Relaxed structures from a DFT study of CH2ICH adsorbed on W(110)

They can include metastable forms and reference structures, such as a clean host or a free molecule. Learned potentials proposed many of the starting structures, and made any amorphous part.

A slab (C2H3IW64), relaxed in rev-vdW-DF2 with the first 32 atoms held:
70
Lattice="10.9878 0 0 -3.6626 10.3594 0 0 0 25" pbc="T T F"
W 0 0 6
W 2.747 0 6
W 5.494 0 6
W 8.241 0 6
W -0.916 2.59 6
W 1.831 2.59 6
W 4.578 2.59 6
W 7.325 2.59 6
W -1.831 5.18 6
W 0.916 5.18 6
W 3.663 5.18 6
W 6.41 5.18 6
W -2.747 7.769 6
W 0 7.769 6
W 2.747 7.769 6
W 5.494 7.769 6
W 0.916 1.295 8.243
W 3.663 1.295 8.243
W 6.41 1.295 8.243
W 9.156 1.295 8.243
W 0 3.885 8.243
W 2.747 3.885 8.243
W 5.494 3.885 8.243
W 8.241 3.885 8.243
W -0.916 6.475 8.243
W 1.831 6.475 8.243
W 4.578 6.475 8.243
W 7.325 6.475 8.243
W -1.831 9.064 8.243
W 0.916 9.064 8.243
W 3.663 9.064 8.243
W 6.41 9.064 8.243
W 2.737 0.001 10.503
W 5.485 0.008 10.486
W 8.234 0.006 10.491
W -0.911 2.582 10.499
W 1.835 2.581 10.489
W 4.57 2.594 10.506
W 7.321 2.593 10.488
W -1.823 5.178 10.482
W 0.93 5.174 10.507
W 3.681 5.193 10.483
W 6.412 5.181 10.492
W -2.737 7.762 10.489
W 0.01 7.763 10.486
W 2.753 7.768 10.495
W 5.509 7.779 10.475
W 7.313 10.341 10.458
W -1.822 9.028 12.646
W 3.667 9.082 12.638
W 6.427 9.082 12.63
W 0.92 1.289 12.695
W 3.7 1.252 12.728
W 6.402 1.298 12.67
W 9.149 1.292 12.653
W -0.012 3.88 12.682
W 2.772 3.917 12.712
W 5.534 3.858 12.662
W 8.265 3.883 12.657
W -0.904 6.457 12.664
W 1.779 6.523 12.694
W 4.627 6.48 12.655
W 7.332 6.466 12.653
W 0.918 9.073 12.659
C 1.375 2.931 14.165
C 2.123 1.686 14.495
H 3.257 1.81 14.672
H 0.772 3.375 14.987
I 3.245 5.656 14.99
H 1.785 1.09 15.359

A slab (C2H3IW64), relaxed in rev-vdW-DF2 with the first 32 atoms held:
70
Lattice="10.9878 0 0 -3.6626 10.3594 0 0 0 25" pbc="T T F"
W 0 0 6
W 2.747 0 6
W 5.494 0 6
W 8.241 0 6
W -0.916 2.59 6
W 1.831 2.59 6
W 4.578 2.59 6
W 7.325 2.59 6
W -1.831 5.18 6
W 0.916 5.18 6
W 3.663 5.18 6
W 6.41 5.18 6
W -2.747 7.769 6
W 0 7.769 6
W 2.747 7.769 6
W 5.494 7.769 6
W 0.916 1.295 8.243
W 3.663 1.295 8.243
W 6.41 1.295 8.243
W 9.156 1.295 8.243
W 0 3.885 8.243
W 2.747 3.885 8.243
W 5.494 3.885 8.243
W 8.241 3.885 8.243
W -0.916 6.475 8.243
W 1.831 6.475 8.243
W 4.578 6.475 8.243
W 7.325 6.475 8.243
W -1.831 9.064 8.243
W 0.916 9.064 8.243
W 3.663 9.064 8.243
W 6.41 9.064 8.243
W 2.748 -0.001 10.495
W 5.493 0.001 10.489
W 8.241 0.004 10.484
W 10.985 0 10.491
W -0.917 2.591 10.488
W 1.83 2.592 10.491
W 4.565 2.584 10.471
W 7.314 2.591 10.493
W -1.835 5.19 10.493
W 0.913 5.178 10.484
W 3.666 5.171 10.489
W 6.406 5.182 10.508
W -2.746 7.784 10.471
W -0.001 7.77 10.489
W 2.752 7.766 10.487
W 5.503 7.769 10.489
W 3.669 1.31 12.65
W 2.755 3.882 12.65
W 1.817 6.477 12.646
W -1.843 9.053 12.65
W 3.656 9.078 12.646
W 6.415 9.058 12.649
W 0.917 1.294 12.659
W 6.412 1.286 12.654
W 9.154 1.296 12.661
W 8.298 3.845 12.686
W -0.001 3.886 12.661
W 5.5 3.877 12.697
W -0.906 6.476 12.654
W 4.524 6.513 12.722
W 7.336 6.472 12.696
W 0.905 9.072 12.661
C 6.918 4.82 14.156
H 7.85 4.155 14.519
I 4.665 6.417 15.508
C 6.499 5.128 15.57
H 7.221 5.735 16.137
H 6.179 4.252 16.153

A slab (C2H3IW64), relaxed in rev-vdW-DF2 with the first 32 atoms held:
70
Lattice="10.9878 0 0 -3.6626 10.3594 0 0 0 25" pbc="T T F"
W 0 0 6
W 2.747 0 6
W 5.494 0 6
W 8.241 0 6
W -0.916 2.59 6
W 1.831 2.59 6
W 4.578 2.59 6
W 7.325 2.59 6
W -1.831 5.18 6
W 0.916 5.18 6
W 3.663 5.18 6
W 6.41 5.18 6
W -2.747 7.769 6
W 0 7.769 6
W 2.747 7.769 6
W 5.494 7.769 6
W 0.916 1.295 8.243
W 3.663 1.295 8.243
W 6.41 1.295 8.243
W 9.156 1.295 8.243
W 0 3.885 8.243
W 2.747 3.885 8.243
W 5.494 3.885 8.243
W 8.241 3.885 8.243
W -0.916 6.475 8.243
W 1.831 6.475 8.243
W 4.578 6.475 8.243
W 7.325 6.475 8.243
W -1.831 9.064 8.243
W 0.916 9.064 8.243
W 3.663 9.064 8.243
W 6.41 9.064 8.243
W 5.485 0.006 10.5
W 8.235 0.005 10.495
W 10.984 0.002 10.481
W 1.833 2.586 10.485
W 4.577 2.588 10.496
W 7.307 2.578 10.486
W 10.062 2.59 10.491
W -1.831 5.181 10.506
W 0.913 5.185 10.498
W 3.668 5.176 10.486
W 6.42 5.185 10.487
W -2.739 7.767 10.503
W 0.01 7.781 10.473
W 2.748 7.769 10.484
W 5.495 7.771 10.483
W -0.93 10.351 10.474
W 0.905 1.307 12.642
W 0.902 9.039 12.639
W 6.409 9.065 12.647
W 3.64 1.282 12.675
W 6.437 1.264 12.709
W 9.178 1.283 12.661
W 0.015 3.876 12.693
W 2.698 3.914 12.659
W 5.457 3.928 12.662
W 8.242 3.903 12.72
W -0.905 6.502 12.723
W 1.846 6.473 12.659
W 4.578 6.473 12.651
W 7.306 6.49 12.697
W -1.839 9.079 12.652
W 3.651 9.057 12.655
H 7.923 2.173 13.789
C -1.237 4.788 14.202
C 8.569 5.613 14.213
I 5.003 2.27 14.98
H -0.825 4.48 15.178
H 8.164 5.904 15.196

A slab (C2H3IW64), relaxed in rev-vdW-DF2 with the first 32 atoms held:
70
Lattice="10.9878 0 0 -3.6626 10.3594 0 0 0 25" pbc="T T F"
W 0 0 6
W 2.747 0 6
W 5.494 0 6
W 8.241 0 6
W -0.916 2.59 6
W 1.831 2.59 6
W 4.578 2.59 6
W 7.325 2.59 6
W -1.831 5.18 6
W 0.916 5.18 6
W 3.663 5.18 6
W 6.41 5.18 6
W -2.747 7.769 6
W 0 7.769 6
W 2.747 7.769 6
W 5.494 7.769 6
W 0.916 1.295 8.243
W 3.663 1.295 8.243
W 6.41 1.295 8.243
W 9.156 1.295 8.243
W 0 3.885 8.243
W 2.747 3.885 8.243
W 5.494 3.885 8.243
W 8.241 3.885 8.243
W -0.916 6.475 8.243
W 1.831 6.475 8.243
W 4.578 6.475 8.243
W 7.325 6.475 8.243
W -1.831 9.064 8.243
W 0.916 9.064 8.243
W 3.663 9.064 8.243
W 6.41 9.064 8.243
W 5.501 0.002 10.503
W 8.253 0.014 10.458
W -0.914 2.584 10.492
W 1.835 2.584 10.498
W 4.588 2.596 10.471
W 7.322 2.595 10.489
W 0.891 5.166 10.461
W 3.653 5.184 10.497
W 6.405 5.183 10.489
W 9.152 5.178 10.49
W -0.003 7.764 10.498
W 2.741 7.772 10.499
W 5.484 7.779 10.503
W 8.239 7.757 10.477
W -3.653 10.354 10.499
W -0.911 10.352 10.5
W 6.403 1.325 12.646
W 9.139 1.274 12.642
W 0.001 3.901 12.649
W 2.754 3.884 12.642
W 7.31 6.479 12.65
W 6.402 9.062 12.643
W 0.852 1.338 12.687
W 3.699 1.301 12.682
W 5.481 3.9 12.653
W 8.241 3.886 12.655
W 1.814 6.411 12.69
W -0.913 6.474 12.655
W 4.587 6.476 12.695
W -1.813 9.033 12.688
W 0.916 9.074 12.706
W 3.659 9.076 12.715
C 3.142 7.351 14.179
C 2.441 8.63 14.498
H 1.312 8.528 14.678
I 2.189 0.396 14.981
H 3.777 6.936 14.991
H 2.798 9.223 15.356

A slab (C2H3IW64), relaxed in rev-vdW-DF2 with the first 32 atoms held:
70
Lattice="10.9878 0 0 -3.6626 10.3594 0 0 0 25" pbc="T T F"
W 0 0 6
W 2.747 0 6
W 5.494 0 6
W 8.241 0 6
W -0.916 2.59 6
W 1.831 2.59 6
W 4.578 2.59 6
W 7.325 2.59 6
W -1.831 5.18 6
W 0.916 5.18 6
W 3.663 5.18 6
W 6.41 5.18 6
W -2.747 7.769 6
W 0 7.769 6
W 2.747 7.769 6
W 5.494 7.769 6
W 0.916 1.295 8.243
W 3.663 1.295 8.243
W 6.41 1.295 8.243
W 9.156 1.295 8.243
W 0 3.885 8.243
W 2.747 3.885 8.243
W 5.494 3.885 8.243
W 8.241 3.885 8.243
W -0.916 6.475 8.243
W 1.831 6.475 8.243
W 4.578 6.475 8.243
W 7.325 6.475 8.243
W -1.831 9.064 8.243
W 0.916 9.064 8.243
W 3.663 9.064 8.243
W 6.41 9.064 8.243
W 0.002 0.001 10.494
W 8.242 0.005 10.492
W 1.813 2.584 10.483
W 4.576 2.591 10.494
W 7.321 2.59 10.489
W 10.072 2.582 10.481
W 0.916 5.171 10.502
W 3.659 5.187 10.502
W 6.403 5.183 10.488
W 9.157 5.172 10.481
W -2.747 7.773 10.48
W 0.017 7.761 10.499
W 2.767 7.77 10.478
W 5.496 7.782 10.474
W -0.913 10.356 10.488
W 1.832 10.358 10.489
W 3.665 1.273 12.647
W 8.236 3.884 12.636
W 7.324 6.47 12.636
W 3.665 9.056 12.645
W 0.918 1.324 12.655
W 6.413 1.282 12.658
W 9.166 1.299 12.652
W 5.559 3.841 12.682
W 0.042 3.931 12.72
W 2.781 3.852 12.67
W -0.997 6.483 12.679
W 4.553 6.502 12.682
W -1.838 9.064 12.655
W 0.909 9.062 12.656
W 6.413 9.062 12.65
W 1.822 6.498 12.773
C 0.253 5.61 14.182
H 0.257 4.548 14.65
C 1.074 6.549 14.926
I 4.268 4.772 14.978
H 0.607 7.48 15.262
H 1.793 6.154 15.656
